Relaxed crystal structures

ZrV2O4 (Cmmm), relaxed in r2SCAN+U:
{"group": "Cmmm", "cell": {"a": 5.889, "b": 8.741, "c": 3.219}, "sites": [["Zr", "2a", 0, 0, 0], ["V", "4f", 0.25, 0.25, 0.5], ["O", "4i", 0, 0.2408, 0], ["O", "4h", 0.2294, 0, 0.5]]}
